Relaxed structures from a DFT study of HfCl4 adsorbed on bare TiN(111), ending in Ti

They can include metastable forms and reference structures, such as a clean host or a free molecule. Learned potentials proposed many of the starting structures, and made any amorphous part.

A slab (Cl4HfN36O12Ti48, net moment 4.2 μB), relaxed in r2SCAN+rVV10 with the first 48 atoms held:
101
Lattice="10.3475 0 0 -5.1737 8.9612 0 0 0 29" pbc="T T F"
O 1.725 0 5
O 6.898 0 5
O -0.862 1.494 5
O 4.311 1.494 5
O 1.725 2.987 5
O 6.898 2.987 5
O -0.862 4.481 5
O 4.311 4.481 5
O -3.449 5.974 5
O 1.725 5.974 5
O -0.862 7.468 5
O 4.311 7.468 5
Ti 3.449 0 5.95
Ti 8.623 0 5.95
Ti 0.862 1.494 5.95
Ti 6.036 1.494 5.95
Ti -1.725 2.987 5.95
Ti 3.449 2.987 5.95
Ti 0.862 4.481 5.95
Ti 6.036 4.481 5.95
Ti -1.725 5.974 5.95
Ti 3.449 5.974 5.95
Ti -4.311 7.468 5.95
Ti 0.862 7.468 5.95
N 0 0 7.17
N 5.174 0 7.17
N 2.587 1.494 7.17
N 7.761 1.494 7.17
N 0 2.987 7.17
N 5.174 2.987 7.17
N -2.587 4.481 7.17
N 2.587 4.481 7.17
N 0 5.974 7.17
N 5.174 5.974 7.17
N -2.587 7.468 7.17
N 2.587 7.468 7.17
Ti 1.725 0 8.389
Ti 6.898 0 8.389
Ti -0.862 1.494 8.389
Ti 4.311 1.494 8.389
Ti 1.725 2.987 8.389
Ti 6.898 2.987 8.389
Ti -0.862 4.481 8.389
Ti 4.311 4.481 8.389
Ti -3.449 5.974 8.389
Ti 1.725 5.974 8.389
Ti -0.862 7.468 8.389
Ti 4.311 7.468 8.389
N 3.452 0.006 9.631
N 8.621 0.004 9.629
N 0.864 1.5 9.628
N 6.035 1.496 9.632
N -1.717 2.981 9.632
N 3.454 2.996 9.629
N 0.864 4.488 9.631
N 6.042 4.479 9.631
N -1.723 5.971 9.63
N 3.447 5.981 9.631
N -4.31 7.466 9.623
N 0.857 7.473 9.632
Ti -0.003 0.005 10.846
Ti 2.595 1.506 10.842
Ti 5.164 0.008 10.882
Ti 7.756 1.484 10.868
Ti 0.009 2.989 10.874
Ti 5.174 2.989 10.884
Ti -2.575 4.463 10.869
Ti 2.592 4.486 10.876
Ti -0.006 5.981 10.873
Ti 5.173 5.966 10.853
Ti -2.571 7.466 10.852
Ti 2.576 7.478 10.874
N 1.727 0.012 12.035
N -3.423 5.938 12.044
N 6.9 0.005 12.105
N 4.303 1.504 12.11
N 9.478 1.488 12.084
N 1.738 3.01 12.091
N 6.91 2.986 12.094
N -0.86 4.481 12.094
N 4.313 4.497 12.094
N 1.727 5.989 12.09
N -0.868 7.472 12.101
N 4.295 7.473 12.064
Ti 6.034 7.462 13.147
Ti 3.413 0.008 13.203
Ti 0.871 1.495 13.197
Ti 6.056 1.506 13.207
Ti -1.701 2.982 13.228
Ti 3.447 3.007 13.209
Ti 0.863 4.519 13.2
Ti 6.04 4.483 13.23
Ti -1.733 5.983 13.231
Ti 3.448 5.997 13.22
Ti 0.855 7.488 13.221
Ti 3.5 8.952 13.259
Cl 2.564 1.466 15.125
Cl 6.871 5.973 15.063
Cl -0.869 1.543 15.197
Hf -4.398 8.624 15.551
Cl 4.915 7.588 17.401

A slab (Cl4HfN36O12Ti48, net moment 2.3 μB), relaxed in r2SCAN+rVV10 with the first 48 atoms held:
101
Lattice="10.3475 0 0 -5.1737 8.9612 0 0 0 29" pbc="T T F"
O 1.725 0 5
O 6.898 0 5
O -0.862 1.494 5
O 4.311 1.494 5
O 1.725 2.987 5
O 6.898 2.987 5
O -0.862 4.481 5
O 4.311 4.481 5
O -3.449 5.974 5
O 1.725 5.974 5
O -0.862 7.468 5
O 4.311 7.468 5
Ti 3.449 0 5.95
Ti 8.623 0 5.95
Ti 0.862 1.494 5.95
Ti 6.036 1.494 5.95
Ti -1.725 2.987 5.95
Ti 3.449 2.987 5.95
Ti 0.862 4.481 5.95
Ti 6.036 4.481 5.95
Ti -1.725 5.974 5.95
Ti 3.449 5.974 5.95
Ti -4.311 7.468 5.95
Ti 0.862 7.468 5.95
N 0 0 7.17
N 5.174 0 7.17
N 2.587 1.494 7.17
N 7.761 1.494 7.17
N 0 2.987 7.17
N 5.174 2.987 7.17
N -2.587 4.481 7.17
N 2.587 4.481 7.17
N 0 5.974 7.17
N 5.174 5.974 7.17
N -2.587 7.468 7.17
N 2.587 7.468 7.17
Ti 1.725 0 8.389
Ti 6.898 0 8.389
Ti -0.862 1.494 8.389
Ti 4.311 1.494 8.389
Ti 1.725 2.987 8.389
Ti 6.898 2.987 8.389
Ti -0.862 4.481 8.389
Ti 4.311 4.481 8.389
Ti -3.449 5.974 8.389
Ti 1.725 5.974 8.389
Ti -0.862 7.468 8.389
Ti 4.311 7.468 8.389
N 3.457 0.002 9.629
N 0.864 1.496 9.624
N 6.036 1.5 9.631
N -1.724 2.992 9.622
N 3.451 2.994 9.629
N 0.856 4.484 9.628
N 6.033 4.484 9.628
N -1.722 5.978 9.628
N 3.451 5.972 9.628
N -4.305 7.462 9.629
N 0.861 7.472 9.629
N 3.453 8.96 9.623
Ti 7.765 1.483 10.836
Ti 5.185 0.016 10.882
Ti 2.591 1.497 10.863
Ti -0.004 2.982 10.86
Ti 5.172 2.989 10.862
Ti -2.595 4.496 10.866
Ti 2.569 4.483 10.872
Ti -0.012 5.981 10.878
Ti 5.168 5.967 10.86
Ti -2.572 7.468 10.875
Ti 2.594 7.463 10.863
Ti 5.179 8.95 10.858
N 6.898 2.981 12.044
N 1.749 0.02 12.066
N -0.841 1.468 12.074
N 4.313 1.506 12.109
N 1.715 2.991 12.079
N -0.859 4.497 12.07
N 4.286 4.489 12.096
N -3.442 5.993 12.1
N 1.695 5.973 12.081
N -0.861 7.471 12.109
N 4.319 7.457 12.096
N 1.735 8.958 12.086
Ti 3.463 -0.001 13.204
Ti 8.621 0.022 13.186
Ti 0.897 1.494 13.188
Ti 6.073 1.516 13.242
Ti -1.732 3.006 13.154
Ti 3.445 2.999 13.211
Ti 0.859 4.464 13.22
Ti 6.052 4.494 13.231
Ti 3.417 5.99 13.199
Ti -4.306 7.52 13.179
Ti 0.865 7.472 13.196
Ti -1.725 5.93 13.293
Cl 5.089 6.186 15.005
Cl 7.956 1.455 15.093
Cl 5.117 2.969 15.101
Hf 7.616 4.058 15.438
Cl -1.741 6.19 15.88

A slab (Cl4HfN36O12Ti48, net moment 3.9 μB), relaxed in r2SCAN+rVV10 with the first 48 atoms held:
101
Lattice="10.3475 0 0 -5.1737 8.9612 0 0 0 29" pbc="T T F"
O 1.725 0 5
O 6.898 0 5
O -0.862 1.494 5
O 4.311 1.494 5
O 1.725 2.987 5
O 6.898 2.987 5
O -0.862 4.481 5
O 4.311 4.481 5
O -3.449 5.974 5
O 1.725 5.974 5
O -0.862 7.468 5
O 4.311 7.468 5
Ti 3.449 0 5.95
Ti 8.623 0 5.95
Ti 0.862 1.494 5.95
Ti 6.036 1.494 5.95
Ti -1.725 2.987 5.95
Ti 3.449 2.987 5.95
Ti 0.862 4.481 5.95
Ti 6.036 4.481 5.95
Ti -1.725 5.974 5.95
Ti 3.449 5.974 5.95
Ti -4.311 7.468 5.95
Ti 0.862 7.468 5.95
N 0 0 7.17
N 5.174 0 7.17
N 2.587 1.494 7.17
N 7.761 1.494 7.17
N 0 2.987 7.17
N 5.174 2.987 7.17
N -2.587 4.481 7.17
N 2.587 4.481 7.17
N 0 5.974 7.17
N 5.174 5.974 7.17
N -2.587 7.468 7.17
N 2.587 7.468 7.17
Ti 1.725 0 8.389
Ti 6.898 0 8.389
Ti -0.862 1.494 8.389
Ti 4.311 1.494 8.389
Ti 1.725 2.987 8.389
Ti 6.898 2.987 8.389
Ti -0.862 4.481 8.389
Ti 4.311 4.481 8.389
Ti -3.449 5.974 8.389
Ti 1.725 5.974 8.389
Ti -0.862 7.468 8.389
Ti 4.311 7.468 8.389
N 3.453 0.005 9.631
N 8.626 0.006 9.624
N 0.869 1.502 9.627
N 6.042 1.493 9.633
N -1.722 2.987 9.632
N 3.458 2.99 9.631
N 0.857 4.485 9.628
N 6.042 4.475 9.631
N -1.732 5.974 9.632
N 3.446 5.975 9.615
N -4.304 7.473 9.626
N 0.854 7.469 9.626
Ti 0.003 0.016 10.84
Ti 5.187 5.966 10.839
Ti 2.572 7.477 10.841
Ti 5.178 0.002 10.874
Ti 2.596 1.505 10.879
Ti 7.773 1.487 10.879
Ti 0.002 2.985 10.877
Ti 5.183 2.98 10.877
Ti 2.579 4.478 10.852
Ti 7.752 4.472 10.877
Ti -0.013 5.978 10.881
Ti -2.587 7.474 10.87
N 4.332 7.488 12.016
N 1.733 0.017 12.081
N -0.847 1.49 12.103
N 4.324 1.503 12.119
N 1.716 3.003 12.086
N 6.901 2.997 12.113
N -0.868 4.49 12.097
N 4.329 4.464 12.075
N -3.436 5.975 12.087
N 1.683 5.978 12.064
N -0.863 7.469 12.095
N 1.731 8.942 12.088
Ti 3.455 6.002 13.076
Ti 0.886 1.494 13.204
Ti 6.084 1.498 13.211
Ti -1.705 2.997 13.202
Ti 3.441 3.012 13.225
Ti 0.859 4.489 13.221
Ti 0.878 7.463 13.225
Ti 6.031 7.47 13.199
Ti 3.461 8.929 13.207
Ti -1.711 8.96 13.195
Ti 5.994 4.523 13.28
Ti -1.741 5.989 13.254
Cl 5.157 2.816 15.034
Cl 10.32 0.019 15.119
Cl 6.824 6.025 15.234
Hf 4.32 6.582 15.527
Cl 3.221 5.463 17.256

A slab (Cl4HfN36O12Ti48), relaxed in rev-vdW-DF2 with the first 48 atoms held:
101
Lattice="10.362 0 0 -5.181 8.9737 0 0 0 29.0406" pbc="T T F"
O 1.727 0 5.007
O 6.908 0 5.007
O -0.863 1.496 5.007
O 4.317 1.496 5.007
O 1.727 2.991 5.007
O 6.908 2.991 5.007
O -0.863 4.487 5.007
O 4.317 4.487 5.007
O -3.454 5.982 5.007
O 1.727 5.982 5.007
O -0.863 7.479 5.007
O 4.317 7.479 5.007
Ti 3.454 0 5.958
Ti 8.635 0 5.958
Ti 0.863 1.496 5.958
Ti 6.045 1.496 5.958
Ti -1.727 2.991 5.958
Ti 3.454 2.991 5.958
Ti 0.863 4.487 5.958
Ti 6.045 4.487 5.958
Ti -1.727 5.982 5.958
Ti 3.454 5.982 5.958
Ti -4.317 7.479 5.958
Ti 0.863 7.479 5.958
N 0 0 7.18
N 5.181 0 7.18
N 2.591 1.496 7.18
N 7.772 1.496 7.18
N 0 2.991 7.18
N 5.181 2.991 7.18
N -2.591 4.487 7.18
N 2.591 4.487 7.18
N 0 5.982 7.18
N 5.181 5.982 7.18
N -2.591 7.479 7.18
N 2.591 7.479 7.18
Ti 1.727 0 8.401
Ti 6.908 0 8.401
Ti -0.863 1.496 8.401
Ti 4.317 1.496 8.401
Ti 1.727 2.991 8.401
Ti 6.908 2.991 8.401
Ti -0.863 4.487 8.401
Ti 4.317 4.487 8.401
Ti -3.454 5.982 8.401
Ti 1.727 5.982 8.401
Ti -0.863 7.479 8.401
Ti 4.317 7.479 8.401
N 3.457 0.006 9.643
N 8.632 0.004 9.642
N 0.865 1.501 9.641
N 6.04 1.499 9.643
N -1.72 2.982 9.641
N 3.459 3.001 9.642
N 0.867 4.494 9.642
N 6.051 4.486 9.643
N -1.725 5.978 9.642
N 3.452 5.992 9.643
N -4.316 7.477 9.637
N 0.858 7.482 9.643
Ti 5.171 0.006 10.893
Ti 10.359 0.002 10.863
Ti 2.597 1.508 10.858
Ti 7.762 1.489 10.882
Ti 0.008 2.998 10.884
Ti 5.182 2.996 10.896
Ti -2.578 4.466 10.88
Ti 2.597 4.497 10.889
Ti -0.001 5.986 10.884
Ti 5.178 5.975 10.866
Ti -2.572 7.478 10.866
Ti 2.579 7.49 10.891
N 1.73 0.009 12.062
N 6.907 0.006 12.132
N 4.309 1.506 12.137
N 9.491 1.488 12.1
N 1.736 3.014 12.112
N 6.917 2.987 12.122
N -0.859 4.484 12.121
N 4.318 4.508 12.125
N -3.43 5.949 12.061
N 1.731 5.999 12.122
N -0.868 7.484 12.127
N 4.305 7.482 12.092
Ti 3.416 0.01 13.222
Ti 0.872 1.492 13.211
Ti 6.056 1.503 13.21
Ti -1.705 2.981 13.224
Ti 3.441 3.011 13.221
Ti 0.868 4.519 13.205
Ti 6.053 4.489 13.228
Ti -1.735 5.99 13.228
Ti 3.453 6.009 13.23
Ti 0.856 7.5 13.22
Ti 6.045 7.471 13.17
Ti 3.502 8.965 13.272
Cl 2.565 1.469 15.142
Cl 6.901 5.943 15.056
Cl -0.896 1.583 15.196
Hf -4.472 8.661 15.582
Cl 4.81 7.485 17.322

A slab (Cl4HfN36O12Ti48), relaxed in vdW-DF2 with the first 48 atoms held:
101
Lattice="10.6041 0 0 -5.3021 9.1834 0 0 0 29.7192" pbc="T T F"
O 1.768 0 5.124
O 7.069 0 5.124
O -0.883 1.531 5.124
O 4.418 1.531 5.124
O 1.768 3.061 5.124
O 7.069 3.061 5.124
O -0.883 4.592 5.124
O 4.418 4.592 5.124
O -3.535 6.122 5.124
O 1.768 6.122 5.124
O -0.883 7.653 5.124
O 4.418 7.653 5.124
Ti 3.534 0 6.098
Ti 8.837 0 6.098
Ti 0.883 1.531 6.098
Ti 6.186 1.531 6.098
Ti -1.768 3.061 6.098
Ti 3.534 3.061 6.098
Ti 0.883 4.592 6.098
Ti 6.186 4.592 6.098
Ti -1.768 6.122 6.098
Ti 3.534 6.122 6.098
Ti -4.418 7.653 6.098
Ti 0.883 7.653 6.098
N 0 0 7.348
N 5.302 0 7.348
N 2.651 1.531 7.348
N 7.953 1.531 7.348
N 0 3.061 7.348
N 5.302 3.061 7.348
N -2.651 4.592 7.348
N 2.651 4.592 7.348
N 0 6.122 7.348
N 5.302 6.122 7.348
N -2.651 7.653 7.348
N 2.651 7.653 7.348
Ti 1.768 0 8.597
Ti 7.069 0 8.597
Ti -0.883 1.531 8.597
Ti 4.418 1.531 8.597
Ti 1.768 3.061 8.597
Ti 7.069 3.061 8.597
Ti -0.883 4.592 8.597
Ti 4.418 4.592 8.597
Ti -3.535 6.122 8.597
Ti 1.768 6.122 8.597
Ti -0.883 7.653 8.597
Ti 4.418 7.653 8.597
N -4.417 7.651 9.849
N 3.535 0.004 9.862
N 8.829 0.004 9.861
N 0.887 1.541 9.861
N 6.184 1.531 9.864
N -1.762 3.059 9.869
N 3.539 3.065 9.863
N 0.888 4.597 9.863
N 6.195 4.588 9.867
N -1.766 6.114 9.866
N 3.535 6.129 9.86
N 0.879 7.655 9.861
Ti 5.287 0.002 11.135
Ti 10.592 0.014 11.097
Ti 2.663 1.537 11.118
Ti 7.95 1.527 11.138
Ti 0.013 3.07 11.134
Ti 5.311 3.063 11.141
Ti -2.645 4.581 11.148
Ti 2.659 4.598 11.132
Ti -0.01 6.118 11.136
Ti 5.306 6.107 11.11
Ti -2.635 7.642 11.108
Ti 2.641 7.662 11.137
N 1.772 0.027 12.33
N 7.067 0.003 12.393
N 4.408 1.529 12.42
N 9.714 1.51 12.388
N 1.783 3.076 12.399
N 7.076 3.055 12.427
N -0.875 4.595 12.42
N 4.407 4.609 12.387
N -3.512 6.089 12.412
N 1.775 6.135 12.388
N -0.87 7.661 12.392
N 4.392 7.665 12.353
Ti -4.431 7.688 13.396
Ti 0.873 1.531 13.519
Ti 6.178 1.503 13.505
Ti -1.733 3.049 13.543
Ti 3.542 3.089 13.523
Ti 0.922 4.638 13.508
Ti 6.166 4.578 13.533
Ti 3.55 6.154 13.541
Ti 0.893 7.667 13.525
Ti -1.806 9.146 13.544
Ti -1.753 6.151 13.552
Ti 3.559 9.157 13.594
Cl 7.929 4.58 15.375
Cl 2.648 1.508 15.504
Cl 9.708 1.418 15.65
Hf -4.439 8.689 15.929
Cl 6.08 6.96 17.562

A slab (Cl4HfN36O12Ti48), relaxed in rev-vdW-DF2 with the first 48 atoms held:
101
Lattice="10.362 0 0 -5.181 8.9737 0 0 0 29.0406" pbc="T T F"
O 1.727 0 5.007
O 6.908 0 5.007
O -0.863 1.496 5.007
O 4.317 1.496 5.007
O 1.727 2.991 5.007
O 6.908 2.991 5.007
O -0.863 4.487 5.007
O 4.317 4.487 5.007
O -3.454 5.982 5.007
O 1.727 5.982 5.007
O -0.863 7.479 5.007
O 4.317 7.479 5.007
Ti 3.454 0 5.958
Ti 8.635 0 5.958
Ti 0.863 1.496 5.958
Ti 6.045 1.496 5.958
Ti -1.727 2.991 5.958
Ti 3.454 2.991 5.958
Ti 0.863 4.487 5.958
Ti 6.045 4.487 5.958
Ti -1.727 5.982 5.958
Ti 3.454 5.982 5.958
Ti -4.317 7.479 5.958
Ti 0.863 7.479 5.958
N 0 0 7.18
N 5.181 0 7.18
N 2.591 1.496 7.18
N 7.772 1.496 7.18
N 0 2.991 7.18
N 5.181 2.991 7.18
N -2.591 4.487 7.18
N 2.591 4.487 7.18
N 0 5.982 7.18
N 5.181 5.982 7.18
N -2.591 7.479 7.18
N 2.591 7.479 7.18
Ti 1.727 0 8.401
Ti 6.908 0 8.401
Ti -0.863 1.496 8.401
Ti 4.317 1.496 8.401
Ti 1.727 2.991 8.401
Ti 6.908 2.991 8.401
Ti -0.863 4.487 8.401
Ti 4.317 4.487 8.401
Ti -3.454 5.982 8.401
Ti 1.727 5.982 8.401
Ti -0.863 7.479 8.401
Ti 4.317 7.479 8.401
N 8.627 0.002 9.634
N 0.863 1.497 9.633
N 6.038 1.501 9.643
N 3.458 2.999 9.637
N 8.631 2.994 9.64
N 0.87 4.486 9.64
N 6.043 4.494 9.645
N -1.722 5.983 9.637
N 3.462 5.989 9.645
N -4.315 7.479 9.641
N 0.865 7.477 9.642
N -1.724 8.972 9.638
Ti 2.607 1.501 10.858
Ti 7.76 1.493 10.877
Ti -0.005 2.994 10.871
Ti 5.179 3.006 10.892
Ti -2.589 4.487 10.881
Ti 2.607 4.494 10.882
Ti 0.007 5.97 10.88
Ti 5.19 5.996 10.895
Ti -2.59 7.473 10.881
Ti 2.588 7.479 10.888
Ti -0.004 8.967 10.866
Ti 5.162 8.962 10.856
N 1.729 0.018 12.034
N 6.906 0.004 12.132
N 4.32 1.509 12.114
N 9.471 1.504 12.094
N 1.738 3.009 12.083
N 6.921 2.999 12.103
N -0.866 4.483 12.115
N 4.314 4.49 12.143
N -3.445 5.986 12.14
N 1.732 5.96 12.105
N -0.845 7.451 12.109
N 4.314 7.489 12.13
Ti 0.852 1.477 13.149
Ti 8.665 0.039 13.226
Ti 6.035 1.516 13.208
Ti 8.615 2.997 13.207
Ti 0.866 4.489 13.229
Ti 6.038 4.494 13.224
Ti -1.706 5.973 13.216
Ti 3.463 6.003 13.212
Ti -4.286 7.548 13.249
Ti 0.871 7.466 13.207
Ti -1.725 8.97 13.195
Ti 3.4 2.959 13.26
Cl 5.186 5.979 15.021
Cl 0.123 8.93 15.009
Cl 1.606 2.935 15.154
Hf 1.975 0.388 15.512
Cl -2.764 7.785 17.198

A slab (Cl4HfN36O12Ti48), relaxed in vdW-DF2 with the first 48 atoms held:
101
Lattice="10.6041 0 0 -5.3021 9.1834 0 0 0 29.7192" pbc="T T F"
O 1.768 0 5.124
O 7.069 0 5.124
O -0.883 1.531 5.124
O 4.418 1.531 5.124
O 1.768 3.061 5.124
O 7.069 3.061 5.124
O -0.883 4.592 5.124
O 4.418 4.592 5.124
O -3.535 6.122 5.124
O 1.768 6.122 5.124
O -0.883 7.653 5.124
O 4.418 7.653 5.124
Ti 3.534 0 6.098
Ti 8.837 0 6.098
Ti 0.883 1.531 6.098
Ti 6.186 1.531 6.098
Ti -1.768 3.061 6.098
Ti 3.534 3.061 6.098
Ti 0.883 4.592 6.098
Ti 6.186 4.592 6.098
Ti -1.768 6.122 6.098
Ti 3.534 6.122 6.098
Ti -4.418 7.653 6.098
Ti 0.883 7.653 6.098
N 0 0 7.348
N 5.302 0 7.348
N 2.651 1.531 7.348
N 7.953 1.531 7.348
N 0 3.061 7.348
N 5.302 3.061 7.348
N -2.651 4.592 7.348
N 2.651 4.592 7.348
N 0 6.122 7.348
N 5.302 6.122 7.348
N -2.651 7.653 7.348
N 2.651 7.653 7.348
Ti 1.768 0 8.597
Ti 7.069 0 8.597
Ti -0.883 1.531 8.597
Ti 4.418 1.531 8.597
Ti 1.768 3.061 8.597
Ti 7.069 3.061 8.597
Ti -0.883 4.592 8.597
Ti 4.418 4.592 8.597
Ti -3.535 6.122 8.597
Ti 1.768 6.122 8.597
Ti -0.883 7.653 8.597
Ti 4.418 7.653 8.597
N 8.83 0.002 9.854
N 0.884 1.532 9.854
N 6.178 1.534 9.866
N 3.536 3.067 9.862
N 8.833 3.064 9.859
N 0.89 4.591 9.861
N 6.182 4.598 9.868
N -1.764 6.125 9.859
N 3.543 6.127 9.868
N -4.415 7.651 9.864
N 0.884 7.654 9.865
N -1.763 9.182 9.864
Ti 2.67 1.532 11.113
Ti 7.941 1.526 11.122
Ti -0.002 3.063 11.118
Ti 5.296 3.076 11.143
Ti 2.667 4.595 11.138
Ti 7.952 4.591 11.126
Ti 0.008 6.112 11.127
Ti -2.652 7.65 11.135
Ti 2.648 7.656 11.131
Ti -0.005 9.175 11.131
Ti 5.283 9.165 11.104
Ti 5.314 6.136 11.154
N 1.766 0.02 12.31
N 7.065 0.003 12.42
N 4.421 1.538 12.415
N 9.693 1.539 12.367
N 1.778 3.08 12.37
N 7.085 3.069 12.369
N -0.885 4.588 12.385
N 4.416 4.595 12.434
N -3.529 6.122 12.431
N 1.77 6.096 12.373
N -0.861 7.628 12.405
N 4.415 7.66 12.419
Ti 8.869 0.048 13.521
Ti 0.863 1.51 13.453
Ti 6.193 1.572 13.519
Ti 8.809 3.069 13.507
Ti 0.876 4.603 13.543
Ti 6.187 4.577 13.534
Ti -1.744 6.103 13.509
Ti 3.522 6.149 13.513
Ti 0.907 7.616 13.52
Ti -1.793 9.176 13.53
Ti 3.483 3.024 13.569
Ti -4.373 7.745 13.57
Cl 5.282 6.09 15.366
Cl 0.198 9.135 15.359
Cl 1.651 3.015 15.553
Hf 1.955 0.376 15.884
Cl -2.83 7.982 17.608
